Relaxed surfaces of Zr2InN (P63/mmc)

Miller indices refer to the conventional cell with roughly a = 3.3 Å, c = 14.9 Å. A slab's termination, or an adsorbate's site, needn't be the most stable one. Unless it was free, the lattice is the bulk crystal's, which may come from another functional.

A (0001) slab with H added as an adsorbate (HIn8N8Zr16), relaxed in RPBE with the first 16 atoms held:
33
Lattice="6.6354 0 0 -3.3177 5.7465 0 0 0 27.5793" pbc="T T F"
In 1.659 0.958 6.194
In 4.977 0.958 6.194
In 0 3.831 6.194
In 3.318 3.831 6.194
Zr 0 1.915 8.763
Zr 3.318 1.915 8.763
Zr -1.659 4.789 8.763
Zr 1.659 4.789 8.763
N 0 0 10.025
N 3.318 0 10.025
N -1.659 2.873 10.025
N 1.659 2.873 10.025
Zr 1.659 0.958 11.28
Zr 4.977 0.958 11.28
Zr 0 3.831 11.28
Zr 3.318 3.831 11.28
In -0.001 1.916 13.788
In 3.319 1.916 13.788
In -1.659 4.787 13.788
In 1.659 4.789 13.788
Zr 1.659 0.958 16.301
Zr 4.977 0.963 16.318
Zr -0.004 3.828 16.318
Zr 3.322 3.828 16.318
N 0.003 0.002 17.549
N 3.314 0.002 17.549
N -1.659 2.873 17.531
N 1.659 2.869 17.549
Zr 0.002 1.915 18.778
Zr 3.316 1.915 18.778
Zr -1.659 4.79 18.778
Zr 1.659 4.789 18.78
H 1.659 0.958 19.753

A (0001) slab with H added as an adsorbate (HIn8N8Zr16), relaxed in RPBE with the first 16 atoms held:
33
Lattice="6.6354 0 0 -3.3177 5.7465 0 0 0 27.5793" pbc="T T F"
In 1.659 0.958 6.194
In 4.977 0.958 6.194
In 0 3.831 6.194
In 3.318 3.831 6.194
Zr 0 1.915 8.763
Zr 3.318 1.915 8.763
Zr -1.659 4.789 8.763
Zr 1.659 4.789 8.763
N 0 0 10.025
N 3.318 0 10.025
N -1.659 2.873 10.025
N 1.659 2.873 10.025
Zr 1.659 0.958 11.28
Zr 4.977 0.958 11.28
Zr 0 3.831 11.28
Zr 3.318 3.831 11.28
In 0 1.917 13.789
In 3.318 1.915 13.781
In -1.657 4.788 13.789
In 1.657 4.788 13.789
Zr 1.667 0.963 16.304
Zr 4.968 0.963 16.304
Zr 0 3.831 16.319
Zr 3.318 3.821 16.304
N 0 0 17.472
N -1.645 2.881 17.555
N 1.645 2.881 17.555
N 0 5.73 17.555
Zr 0 1.874 18.797
Zr 3.318 1.915 18.755
Zr -1.695 4.81 18.797
Zr 1.695 4.81 18.797
H 0 0 19.958
